Relaxed structures from a DFT study of an N dangling bond (backed by two Si) near the interface of Si3N4 on the polar faces of Al0.25Ga0.75N

They can include metastable forms and reference structures, such as a clean host or a free molecule. Learned potentials proposed many of the starting structures, and made any amorphous part.

A reaction's end (Al20Ga55H22N146Si50, net moment 1 μB), relaxed in r2SCAN:
293
Lattice="11.4786 0 0 -0.4415 11.4701 0 -0.3003 -0.2072 23.7841" pbc="T T T"
H 7.274 10.327 0.02
N 10.196 1.206 0.484
N 0.044 6.637 0.543
N 9.177 4.414 0.687
N 6.992 1.985 0.784
N 3.837 2.72 0.836
N 0.754 3.526 0.848
N 6.091 5.03 0.766
N 2.126 8.903 0.837
N 10.562 9.686 0.818
N 4.305 11.084 0.776
N 1.636 0.421 0.944
N 3.103 5.809 0.945
N 8.304 7.375 0.917
N 5.244 8.046 0.906
N 7.468 10.427 1.005
Ga 8.741 2.505 1.248
Ga 10.141 7.862 1.33
Al 9.249 10.972 1.315
Ga 6.537 0.283 1.423
Ga 3.36 0.898 1.435
Al 0.407 1.684 1.359
Ga 5.691 3.193 1.399
Ga 10.954 4.878 1.403
Ga 7.835 5.577 1.445
Al 4.765 6.273 1.447
Ga 1.793 7.053 1.373
Al 0.84 10.192 1.409
Ga 2.583 4.102 1.458
Ga 6.987 8.637 1.539
Ga 3.902 9.334 1.492
N 9.228 10.941 3.231
N 0.359 1.758 3.273
N 8.791 2.519 3.254
N 10.966 4.849 3.314
N 10.103 7.846 3.289
N 0.861 10.079 3.32
N 6.527 0.21 3.37
N 3.491 0.958 3.381
N 5.663 3.324 3.357
N 2.578 4.06 3.405
N 7.825 5.551 3.367
N 4.825 6.332 3.369
N 1.737 7.115 3.37
N 6.948 8.616 3.447
N 3.897 9.323 3.417
Ga 1.685 0.447 3.918
Ga 10.098 1.245 3.942
Ga 6.997 2.017 3.931
Al 3.043 5.832 3.923
Ga 10.548 9.652 3.928
Ga 3.903 2.756 3.987
Ga 0.806 3.521 3.966
Ga 9.202 4.29 3.951
Al 6.088 5.06 3.973
Ga -0.032 6.613 3.99
Ga 8.332 7.346 3.974
Al 5.216 8.081 4.011
Al 2.137 8.859 3.994
Ga 7.455 10.437 3.966
Ga 4.344 11.146 4.031
N 2.999 5.846 5.848
N 1.694 0.462 5.891
N 10.097 1.229 5.893
N 6.987 1.96 5.901
N 3.895 2.752 5.928
N 0.775 3.546 5.92
N 9.252 4.302 5.9
N 6.106 5.045 5.857
N -0.03 6.561 5.941
N 8.336 7.362 5.91
N 5.191 8.132 5.89
N 2.164 8.855 5.895
N 10.537 9.654 5.879
N 7.422 10.457 5.918
N 4.369 11.131 5.983
Al 6.547 0.215 6.529
Ga 8.761 2.501 6.511
Ga 5.669 3.261 6.532
Ga 2.57 4.053 6.522
Al 10.983 4.804 6.52
Ga 7.873 5.56 6.495
Ga 4.774 6.322 6.516
Al 1.721 7.098 6.49
Ga 10.113 7.876 6.53
Ga 6.976 8.645 6.502
Al 3.893 9.367 6.521
Ga 0.832 10.147 6.548
Ga 9.211 10.918 6.54
Ga 3.453 0.966 6.561
Ga 0.385 1.739 6.557
N 6.536 0.216 8.432
N 10.992 4.792 8.415
N 7.826 5.555 8.43
N 1.726 7.097 8.379
N 6.944 8.626 8.445
N 3.922 9.329 8.411
N 3.421 1.003 8.524
N 0.418 1.701 8.528
N 8.757 2.503 8.453
N 5.63 3.285 8.49
N 2.611 4.008 8.482
N 4.827 6.316 8.475
N 10.106 7.912 8.471
N 0.847 10.193 8.522
N 9.212 10.915 8.491
Ga 9.199 4.313 9.025
Al 6.106 5.033 9.049
Ga -0.039 6.604 9.024
Ga 8.315 7.361 9.013
Al 5.221 8.091 9.028
Ga 10.087 1.236 9.107
Ga 6.979 1.998 9.089
Al 3.898 2.758 9.101
Ga 0.842 3.518 9.13
Ga 3.021 5.816 9.089
Ga 2.154 8.858 9.111
Ga 7.427 10.408 9.08
Ga 4.308 11.134 9.062
Al 1.718 0.455 9.169
Ga 10.559 9.693 9.188
N 9.193 4.314 10.946
N 6.127 5.001 10.941
N -0.018 6.644 10.946
N 8.342 7.382 10.921
N 5.209 8.087 10.915
N 3.901 2.765 11.001
N 2.964 5.842 11.036
N 7.429 10.409 11.04
N 4.259 11.049 11.001
N 1.687 0.455 11.096
N 10.067 1.296 11.051
N 7.036 1.979 11.06
N 0.817 3.495 11.129
N 2.179 8.805 11.078
N 10.557 9.755 11.207
Ga 10.966 4.867 11.521
Ga 6.463 0.164 11.584
Al 8.783 2.58 11.57
Ga 5.669 3.23 11.63
Ga 7.859 5.621 11.578
Ga 4.782 6.272 11.556
Ga 10.097 7.901 11.602
Ga 6.981 8.596 11.562
Al 3.927 9.267 11.607
Ga 3.477 0.969 11.707
Al 0.35 1.708 11.652
Al 1.668 7.07 11.674
Ga 2.602 4.058 11.781
Ga 9.128 11.025 11.752
Ga 0.943 10.116 11.866
H 0.224 1.516 13.23
H 3.744 1.131 13.289
N 6.081 -0.012 13.412
N 8.934 2.947 13.374
N 10.791 5.2 13.445
N 6.976 8.282 13.45
N 8.07 5.77 13.493
N 5.005 6.108 13.453
N 1.39 7.148 13.546
N 9.989 7.816 13.496
N 4.055 8.689 13.555
N 5.568 3.139 13.722
N 2.947 4.277 13.655
N 9.014 -0.009 13.789
N 1.577 9.828 13.809
H 6.541 3.384 13.943
H -0.02 4.533 13.867
Si 9.145 4.566 13.926
H 4.258 9.624 13.948
Si 8.391 7.413 14.005
Si 5.485 7.617 14.043
Si -0.217 6.838 14.114
Si 4.551 4.654 14.21
H 0.436 2.658 14.292
Si 2.38 8.339 14.313
H 9.316 10.968 14.34
Si 5.586 1.329 14.431
Si 8.829 1.717 14.544
Si 6.948 11.174 14.474
N 0.546 3.394 15.003
N 7.249 1.376 15.12
Si 2.166 3.901 15.117
Si 0.894 10.599 15.1
N 1.521 0.801 15.366
N 10.664 10.643 15.506
N 9.207 4.328 15.592
N 10.097 1.836 15.736
N 3.355 2.738 15.706
N 8.457 7.848 15.714
N 4.644 0.455 15.76
N 5.681 7.652 15.756
N 6.582 10.172 15.783
N 4.701 4.834 15.943
N -0.389 6.785 15.867
Si 10.609 3.458 16.027
N 2.798 8.046 16.005
Si -0.107 0.806 16.107
Si 3.012 1.177 16.143
H 9.03 5.112 16.204
N 1.943 5.254 16.246
Si 7.029 8.585 16.296
Si 9.798 7.575 16.748
Si 4.362 7.93 16.748
N 1.267 10.023 16.748
Si 4.518 3.344 16.837
Si 5.259 10.86 16.773
H 6.372 2.043 16.922
Si 0.494 5.748 17.007
Si 3.437 5.398 17.053
Si -0.391 10.194 17.129
H 8.363 2.128 17.361
Si 2.497 9.167 17.448
N 4.232 9.576 17.383
N 11.064 4.193 17.48
N 5.646 2.338 17.578
H 8.095 2.784 17.58
H 6.827 6.02 17.706
N -0.187 0.313 17.831
N 2.568 1.359 17.789
N 10.287 8.914 17.786
N 6.835 0.106 18.025
N 9.407 6.431 17.95
N 4.05 6.704 17.953
N 7.081 8.765 18.009
N 3.484 4.012 18.056
H 2.009 0.624 18.194
N 0.617 6.759 18.434
Si 7.942 5.986 18.668
Si 7.366 10.361 18.733
Si 2.672 2.737 18.797
Si 5.916 1.274 19.007
Si 10.099 3.893 18.96
N 8.392 4.437 19.238
Si 10.582 6.524 19.227
N 2.106 8.858 19.19
Si 10.373 0.66 19.278
N 9.813 2.236 19.259
N 8.976 10.662 19.368
Si 10.107 9.294 19.49
Si 6.505 8.128 19.575
Si 4.283 6.28 19.676
N 4.978 -0.068 19.816
Si 1.612 7.276 19.795
N 1.327 3.047 19.852
N 10.968 5.009 19.948
N 3.827 2.299 19.968
N 5.435 4.905 20.017
N 2.574 5.871 20.14
N 7.504 6.869 20.109
N 4.897 7.926 20.126
N 6.405 2.474 20.227
N 9.908 7.775 20.176
N 6.642 9.757 20.177
Si 7.134 4.025 20.306
N 2.14 0.329 20.372
N -0.027 9.897 20.441
Si 1.72 10.072 20.435
Si 1.155 4.671 20.49
Si 4.903 3.374 20.604
Si 3.778 0.745 20.653
Si 4.783 9.739 20.659
Si 1.136 1.614 20.918
N 10.992 0.932 21.023
H -0.395 10.685 20.987
Si 8.701 7.378 21.328
N 0.713 7.378 21.422
H 0.169 8.239 21.378
N 3.136 9.881 21.534
Si 7.263 10.096 21.776
N 8.367 0.284 22.029
N 7.354 4.313 22.044
N 0.788 4.837 22.202
N 9.552 6.033 22.221
N 8.214 8.752 22.181
H 7.556 0.833 22.341
N 4.075 0.946 22.332
N 4.512 3.65 22.263
N 5.531 10.147 22.265
Si 9.799 1.264 22.397
N 1.672 2.3 22.41
N 10.116 3.042 22.393
H 5.484 6.143 22.392
Si -0.157 6.248 22.505
Si 8.963 4.409 22.696
Si 5.769 4.752 22.796
Si 4.05 10.83 22.811
Si 3.429 2.418 22.9
Si 0.377 3.357 22.91
H 1.901 8.674 23.599
H 10.204 9.454 23.578
H 7.947 7.327 23.69
H 4.974 7.898 23.669

A reaction's end (Al20Ga55H22N146Si50, net moment 1 μB), relaxed in r2SCAN:
293
Lattice="11.4786 0 0 -0.4415 11.4701 0 -0.3003 -0.2072 23.7841" pbc="T T T"
H 7.274 10.328 0.02
N 10.196 1.206 0.484
N 0.044 6.637 0.543
N 9.177 4.414 0.687
N 6.992 1.985 0.784
N 3.837 2.72 0.836
N 0.754 3.526 0.848
N 6.091 5.03 0.766
N 2.126 8.903 0.837
N 10.562 9.686 0.818
N 4.305 11.084 0.776
N 1.636 0.421 0.944
N 3.103 5.809 0.945
N 8.304 7.375 0.917
N 5.244 8.046 0.906
N 7.468 10.427 1.006
Ga 8.741 2.505 1.248
Ga 10.141 7.862 1.33
Al 9.249 10.972 1.315
Ga 6.537 0.283 1.423
Ga 3.36 0.898 1.435
Al 0.407 1.684 1.359
Ga 5.691 3.193 1.399
Ga 10.954 4.878 1.403
Ga 7.835 5.577 1.445
Al 4.765 6.273 1.447
Ga 1.793 7.053 1.373
Al 0.84 10.192 1.409
Ga 2.583 4.102 1.458
Ga 6.987 8.637 1.539
Ga 3.902 9.334 1.492
N 9.228 10.941 3.231
N 0.359 1.758 3.273
N 8.791 2.519 3.254
N 10.966 4.849 3.314
N 10.103 7.846 3.29
N 0.861 10.079 3.32
N 6.527 0.21 3.37
N 3.491 0.958 3.381
N 5.663 3.324 3.357
N 2.578 4.06 3.405
N 7.825 5.551 3.367
N 4.826 6.332 3.369
N 1.737 7.115 3.37
N 6.948 8.616 3.447
N 3.897 9.323 3.417
Ga 1.685 0.447 3.918
Ga 10.098 1.245 3.942
Ga 6.997 2.017 3.931
Al 3.043 5.832 3.923
Ga 10.548 9.652 3.928
Ga 3.904 2.757 3.987
Ga 0.806 3.521 3.966
Ga 9.202 4.29 3.951
Al 6.088 5.06 3.972
Ga -0.032 6.613 3.99
Ga 8.332 7.346 3.974
Al 5.216 8.081 4.011
Al 2.137 8.859 3.994
Ga 7.455 10.437 3.966
Ga 4.344 11.146 4.031
N 2.999 5.846 5.848
N 1.694 0.462 5.891
N 10.097 1.229 5.893
N 6.987 1.96 5.901
N 3.895 2.752 5.928
N 0.775 3.546 5.92
N 9.252 4.302 5.9
N 6.106 5.045 5.857
N -0.03 6.561 5.941
N 8.336 7.362 5.91
N 5.191 8.132 5.89
N 2.164 8.855 5.895
N 10.537 9.654 5.879
N 7.422 10.457 5.918
N 4.369 11.131 5.983
Al 6.547 0.215 6.529
Ga 8.761 2.501 6.511
Ga 5.669 3.261 6.532
Ga 2.57 4.053 6.522
Al 10.983 4.804 6.52
Ga 7.873 5.56 6.495
Ga 4.774 6.322 6.516
Al 1.721 7.098 6.49
Ga 10.113 7.876 6.53
Ga 6.976 8.645 6.502
Al 3.893 9.367 6.521
Ga 0.832 10.147 6.548
Ga 9.211 10.918 6.54
Ga 3.453 0.966 6.561
Ga 0.385 1.74 6.557
N 6.536 0.216 8.432
N 10.992 4.792 8.415
N 7.826 5.555 8.43
N 1.726 7.097 8.379
N 6.944 8.626 8.445
N 3.922 9.329 8.411
N 3.421 1.003 8.524
N 0.418 1.701 8.528
N 8.757 2.503 8.453
N 5.63 3.285 8.49
N 2.611 4.008 8.482
N 4.827 6.316 8.475
N 10.106 7.912 8.471
N 0.847 10.193 8.522
N 9.212 10.915 8.491
Ga 9.199 4.313 9.024
Al 6.106 5.033 9.049
Ga -0.039 6.604 9.024
Ga 8.315 7.361 9.013
Al 5.221 8.091 9.028
Ga 10.087 1.236 9.107
Ga 6.979 1.998 9.089
Al 3.898 2.758 9.101
Ga 0.842 3.518 9.13
Ga 3.021 5.816 9.089
Ga 2.154 8.858 9.111
Ga 7.427 10.408 9.08
Ga 4.308 11.134 9.062
Al 1.718 0.455 9.169
Ga 10.559 9.693 9.188
N 9.193 4.314 10.946
N 6.127 5.001 10.941
N -0.018 6.644 10.946
N 8.342 7.382 10.921
N 5.209 8.087 10.915
N 3.901 2.765 11.001
N 2.964 5.842 11.036
N 7.429 10.409 11.04
N 4.259 11.049 11.001
N 1.687 0.455 11.096
N 10.067 1.295 11.05
N 7.036 1.979 11.06
N 0.817 3.496 11.129
N 2.179 8.805 11.078
N 10.557 9.755 11.207
Ga 10.966 4.867 11.521
Ga 6.463 0.164 11.584
Al 8.783 2.58 11.57
Ga 5.669 3.23 11.63
Ga 7.859 5.621 11.578
Ga 4.782 6.272 11.556
Ga 10.097 7.901 11.602
Ga 6.981 8.596 11.562
Al 3.927 9.267 11.607
Ga 3.478 0.969 11.707
Al 0.35 1.708 11.652
Al 1.668 7.07 11.674
Ga 2.602 4.058 11.781
Ga 9.128 11.025 11.752
Ga 0.943 10.116 11.866
H 0.224 1.516 13.23
H 3.745 1.131 13.289
N 6.081 -0.013 13.412
N 8.934 2.947 13.374
N 10.791 5.2 13.445
N 6.976 8.282 13.449
N 8.071 5.771 13.492
N 5.005 6.108 13.453
N 1.39 7.149 13.546
N 9.989 7.817 13.495
N 4.055 8.689 13.555
N 5.568 3.139 13.722
N 2.947 4.277 13.655
N 9.014 -0.009 13.789
N 1.577 9.829 13.809
H 6.541 3.385 13.943
H -0.021 4.534 13.867
Si 9.145 4.566 13.926
H 4.258 9.624 13.948
Si 8.391 7.413 14.004
Si 5.485 7.617 14.043
Si -0.217 6.838 14.114
Si 4.551 4.654 14.21
H 0.435 2.658 14.292
Si 2.38 8.339 14.313
H 9.316 10.968 14.34
Si 5.585 1.329 14.431
Si 8.829 1.717 14.544
Si 6.948 11.173 14.474
N 0.545 3.394 15.004
N 7.249 1.376 15.119
Si 2.166 3.901 15.117
Si 0.894 10.599 15.1
N 1.521 0.802 15.366
N 10.664 10.643 15.506
N 9.206 4.328 15.592
N 10.097 1.836 15.735
N 3.355 2.738 15.706
N 8.457 7.848 15.714
N 4.643 0.455 15.76
N 5.681 7.652 15.756
N 6.582 10.172 15.783
N 4.7 4.834 15.943
N -0.389 6.785 15.867
Si 10.609 3.458 16.027
N 2.797 8.046 16.005
Si -0.107 0.806 16.107
Si 3.012 1.177 16.143
H 9.03 5.112 16.204
N 1.943 5.254 16.246
Si 7.029 8.585 16.296
Si 9.798 7.575 16.748
Si 4.362 7.93 16.748
N 1.267 10.022 16.748
Si 4.518 3.344 16.837
Si 5.258 10.86 16.773
H 6.372 2.043 16.922
Si 0.494 5.748 17.007
Si 3.437 5.398 17.053
Si -0.391 10.194 17.129
H 8.36 2.126 17.36
Si 2.496 9.167 17.448
N 4.232 9.576 17.383
N 11.064 4.193 17.48
N 5.646 2.338 17.578
H 8.095 2.783 17.581
H 6.827 6.02 17.706
N -0.187 0.313 17.831
N 2.568 1.359 17.789
N 10.287 8.914 17.786
N 6.834 0.106 18.025
N 9.406 6.431 17.95
N 4.05 6.704 17.953
N 7.081 8.765 18.009
N 3.483 4.012 18.056
H 2.01 0.624 18.194
N 0.616 6.759 18.434
Si 7.942 5.986 18.668
Si 7.366 10.361 18.733
Si 2.671 2.737 18.798
Si 5.916 1.274 19.007
Si 10.099 3.893 18.96
N 8.391 4.437 19.238
Si 10.582 6.525 19.227
N 2.106 8.858 19.19
Si 10.373 0.66 19.278
N 9.813 2.236 19.26
N 8.976 10.662 19.368
Si 10.107 9.294 19.49
Si 6.505 8.127 19.575
Si 4.283 6.28 19.676
N 4.978 -0.068 19.816
Si 1.612 7.276 19.795
N 1.327 3.047 19.852
N 10.968 5.009 19.948
N 3.826 2.299 19.969
N 5.435 4.905 20.016
N 2.574 5.871 20.14
N 7.504 6.869 20.109
N 4.897 7.926 20.127
N 6.405 2.474 20.227
N 9.908 7.775 20.176
N 6.642 9.757 20.177
Si 7.134 4.025 20.306
N 2.14 0.329 20.372
N -0.027 9.897 20.441
Si 1.72 10.072 20.435
Si 1.155 4.671 20.49
Si 4.903 3.374 20.605
Si 3.778 0.746 20.653
Si 4.783 9.739 20.659
Si 1.136 1.614 20.918
N 10.992 0.932 21.023
H -0.395 10.684 20.987
Si 8.701 7.378 21.328
N 0.713 7.378 21.422
H 0.169 8.239 21.379
N 3.136 9.881 21.534
Si 7.263 10.096 21.776
N 8.366 0.284 22.029
N 7.354 4.313 22.044
N 0.788 4.837 22.202
N 9.552 6.033 22.221
N 8.214 8.752 22.181
H 7.556 0.833 22.34
N 4.075 0.946 22.333
N 4.512 3.65 22.263
N 5.531 10.147 22.265
Si 9.798 1.264 22.397
N 1.672 2.301 22.41
N 10.116 3.042 22.394
H 5.485 6.143 22.392
Si -0.157 6.248 22.506
Si 8.963 4.409 22.696
Si 5.769 4.752 22.796
Si 4.05 10.83 22.811
Si 3.429 2.418 22.9
Si 0.377 3.357 22.91
H 1.901 8.674 23.599
H 10.204 9.454 23.578
H 7.947 7.327 23.69
H 4.974 7.898 23.669

A reaction's end (Al20Ga55H22N146Si50, net moment 1 μB), relaxed in r2SCAN:
293
Lattice="11.4786 0 0 -0.4415 11.4701 0 -0.3003 -0.2072 23.7841" pbc="T T T"
H 7.272 10.322 0.018
N 10.196 1.203 0.475
N 0.042 6.633 0.54
N 9.174 4.41 0.682
N 6.99 1.983 0.782
N 3.832 2.717 0.835
N 0.749 3.524 0.84
N 6.088 5.029 0.769
N 2.125 8.9 0.836
N 10.562 9.683 0.817
N 4.303 11.082 0.778
N 1.635 0.419 0.943
N 3.101 5.808 0.944
N 8.303 7.372 0.917
N 5.243 8.044 0.907
N 7.467 10.425 1.003
Ga 8.741 2.5 1.241
Ga 10.139 7.859 1.328
Al 9.249 10.97 1.31
Ga 6.536 0.28 1.422
Ga 3.358 0.896 1.436
Al 0.404 1.681 1.353
Ga 5.688 3.19 1.397
Ga 10.951 4.875 1.399
Ga 7.835 5.574 1.444
Al 4.763 6.271 1.448
Ga 1.791 7.051 1.371
Al 0.839 10.19 1.408
Ga 2.578 4.1 1.455
Ga 6.986 8.634 1.539
Ga 3.901 9.332 1.492
N 9.227 10.94 3.228
N 0.358 1.757 3.269
N 8.79 2.517 3.251
N 10.965 4.848 3.311
N 10.103 7.844 3.288
N 0.861 10.078 3.32
N 6.527 0.208 3.369
N 3.49 0.956 3.382
N 5.662 3.323 3.355
N 2.576 4.058 3.403
N 7.825 5.549 3.367
N 4.824 6.331 3.37
N 1.736 7.114 3.369
N 6.948 8.615 3.447
N 3.897 9.322 3.418
Ga 1.684 0.447 3.917
Ga 10.097 1.243 3.939
Ga 6.997 2.015 3.929
Ga 9.202 4.288 3.949
Al 3.042 5.831 3.922
Ga 10.547 9.651 3.926
Ga 3.902 2.756 3.986
Ga 0.805 3.52 3.964
Al 6.087 5.058 3.972
Ga -0.033 6.611 3.989
Ga 8.332 7.345 3.973
Al 5.216 8.08 4.011
Al 2.137 8.858 3.993
Ga 7.456 10.436 3.965
Ga 4.344 11.146 4.031
N 2.999 5.846 5.848
N 1.694 0.462 5.89
N 10.098 1.229 5.892
N 6.988 1.959 5.9
N 3.896 2.752 5.928
N 0.775 3.545 5.919
N 9.253 4.302 5.899
N 6.107 5.045 5.857
N -0.03 6.56 5.94
N 8.336 7.362 5.91
N 5.192 8.131 5.89
N 2.164 8.854 5.895
N 10.537 9.654 5.878
N 7.423 10.457 5.918
N 4.369 11.131 5.983
Al 6.548 0.215 6.529
Ga 8.762 2.501 6.511
Ga 5.67 3.261 6.532
Ga 2.57 4.053 6.521
Al 10.983 4.804 6.52
Ga 7.874 5.559 6.495
Ga 4.774 6.322 6.516
Al 1.722 7.097 6.49
Ga 10.114 7.876 6.529
Ga 6.977 8.645 6.501
Al 3.894 9.367 6.522
Ga 0.832 10.147 6.548
Ga 9.212 10.918 6.54
Ga 3.453 0.966 6.561
Ga 0.385 1.739 6.556
N 6.538 0.217 8.433
N 10.993 4.792 8.416
N 7.828 5.555 8.431
N 1.728 7.098 8.379
N 6.946 8.627 8.445
N 3.923 9.33 8.412
N 3.423 1.003 8.524
N 0.419 1.701 8.528
N 8.759 2.503 8.453
N 5.632 3.285 8.49
N 2.613 4.008 8.482
N 4.829 6.317 8.475
N 10.107 7.913 8.47
N 0.848 10.193 8.522
N 9.213 10.916 8.492
Ga 9.201 4.313 9.027
Al 6.108 5.034 9.049
Ga -0.037 6.606 9.024
Ga 8.316 7.362 9.012
Al 5.223 8.092 9.028
Ga 10.089 1.237 9.109
Ga 6.982 1.999 9.091
Al 3.9 2.758 9.101
Ga 0.844 3.518 9.13
Ga 3.022 5.816 9.089
Ga 2.155 8.859 9.112
Ga 7.429 10.409 9.081
Ga 4.31 11.136 9.062
Al 1.72 0.455 9.169
Ga 10.561 9.695 9.188
N 6.129 5.003 10.942
N -0.015 6.647 10.945
N 8.345 7.384 10.921
N 5.212 8.089 10.916
N 3.904 2.766 11.001
N 9.196 4.314 10.95
N 2.966 5.844 11.037
N 7.433 10.412 11.043
N 4.263 11.051 11.003
N 1.69 0.456 11.097
N 10.07 1.297 11.054
N 7.04 1.981 11.063
N 0.82 3.496 11.129
N 2.181 8.808 11.08
N 10.56 9.757 11.208
Ga 10.971 4.87 11.518
Ga 6.466 0.167 11.586
Al 8.787 2.58 11.578
Ga 5.671 3.232 11.631
Ga 7.861 5.624 11.577
Ga 4.784 6.274 11.557
Ga 10.1 7.903 11.601
Ga 6.984 8.598 11.562
Al 3.93 9.27 11.607
Ga 3.48 0.971 11.708
Al 0.353 1.709 11.653
Al 1.671 7.073 11.675
Ga 2.605 4.06 11.781
Ga 9.132 11.026 11.755
Ga 0.945 10.118 11.869
H 0.227 1.512 13.231
H 3.746 1.131 13.289
N 6.088 -0.006 13.415
N 8.939 2.948 13.386
N 10.799 5.205 13.442
N 8.075 5.774 13.491
N 5.008 6.111 13.455
N 1.395 7.154 13.547
N 9.992 7.821 13.495
N 6.978 8.285 13.45
N 4.056 8.695 13.557
N 5.573 3.142 13.723
N 2.954 4.278 13.655
N 9.02 -0.004 13.8
N 1.572 9.834 13.816
H 6.546 3.386 13.943
H -0.014 4.537 13.864
Si 9.154 4.572 13.918
H 4.261 9.63 13.949
Si 8.394 7.418 14.005
Si 5.487 7.62 14.044
Si -0.213 6.844 14.115
Si 4.556 4.656 14.212
H 0.445 2.649 14.291
Si 2.382 8.346 14.317
Si 5.589 1.333 14.435
H 9.319 10.97 14.352
Si 6.952 11.178 14.479
Si 8.833 1.719 14.561
N 0.552 3.391 14.997
N 7.25 1.38 15.13
Si 2.172 3.901 15.116
Si 0.888 10.604 15.11
N 1.516 0.806 15.377
N 10.662 10.647 15.532
N 9.233 4.352 15.586
N 3.361 2.736 15.705
N 8.462 7.856 15.714
N 4.647 0.456 15.762
N 10.09 1.843 15.766
N 5.685 7.655 15.757
N 6.585 10.176 15.788
N 4.706 4.831 15.946
N -0.383 6.796 15.869
Si 10.624 3.461 16.025
N 2.803 8.048 16.007
Si -0.11 0.808 16.136
Si 3.014 1.175 16.144
H 9.07 5.14 16.197
N 1.948 5.256 16.243
Si 7.033 8.588 16.297
Si 4.367 7.93 16.75
Si 4.522 3.341 16.84
Si 9.803 7.585 16.751
N 1.277 10.022 16.751
Si 5.263 10.864 16.776
H 6.382 2.039 16.93
H 7.926 3.209 17.034
Si 0.499 5.754 17.005
Si 3.439 5.396 17.054
Si -0.374 10.198 17.153
N 4.24 9.576 17.388
N 11.074 4.207 17.472
Si 2.503 9.166 17.453
N 5.652 2.336 17.584
H 6.815 6.03 17.701
N 2.584 1.352 17.792
N 10.294 8.916 17.796
N -0.156 0.314 17.861
N 9.398 6.432 17.943
N 6.849 0.119 18.032
N 4.052 6.702 17.953
N 7.081 8.767 18.011
N 3.482 4.006 18.055
H 2.017 0.619 18.192
H 8.806 2.147 18.411
N 0.607 6.75 18.442
Si 7.931 5.991 18.66
Si 7.369 10.36 18.738
Si 2.663 2.732 18.796
Si 10.069 3.884 18.92
Si 5.913 1.271 19.015
N 9.645 2.205 18.994
N 8.371 4.442 19.234
Si 10.569 6.512 19.227
N 2.105 8.85 19.192
Si 10.358 0.684 19.284
N 8.975 10.669 19.367
Si 10.107 9.295 19.5
Si 6.498 8.128 19.575
Si 4.273 6.279 19.677
N 4.975 -0.062 19.817
N 1.291 3.027 19.828
Si 1.605 7.269 19.797
N 10.938 4.981 19.937
N 3.801 2.307 19.987
N 5.424 4.906 20.02
N 2.564 5.861 20.134
N 7.496 6.868 20.107
N 4.89 7.926 20.128
N 6.395 2.48 20.229
N 9.9 7.769 20.174
N 6.636 9.756 20.176
Si 7.112 4.042 20.305
N 2.138 0.32 20.369
Si 1.715 10.064 20.439
Si 1.129 4.655 20.475
N -0.031 9.889 20.455
Si 4.89 3.375 20.611
Si 3.77 0.745 20.654
Si 4.778 9.738 20.662
Si 1.123 1.597 20.913
N 10.984 0.935 21.003
H -0.391 10.701 20.972
Si 8.694 7.376 21.326
N 0.706 7.371 21.419
H 0.164 8.234 21.377
N 3.134 9.877 21.535
Si 7.259 10.096 21.774
N 8.364 0.286 22.018
N 7.344 4.32 22.043
N 0.776 4.831 22.189
N 9.546 6.031 22.219
N 8.209 8.751 22.179
N 4.069 0.943 22.334
N 4.506 3.65 22.269
N 5.529 10.148 22.266
H 7.559 0.83 22.352
Si 9.804 1.259 22.376
N 1.665 2.297 22.399
N 10.106 3.039 22.38
H 5.47 6.143 22.396
Si -0.163 6.244 22.503
Si 8.956 4.407 22.691
Si 5.761 4.753 22.8
Si 4.047 10.829 22.812
Si 3.421 2.415 22.898
Si 0.368 3.352 22.9
H 1.901 8.673 23.599
H 10.208 9.452 23.576
H 7.945 7.324 23.689
H 4.972 7.896 23.67
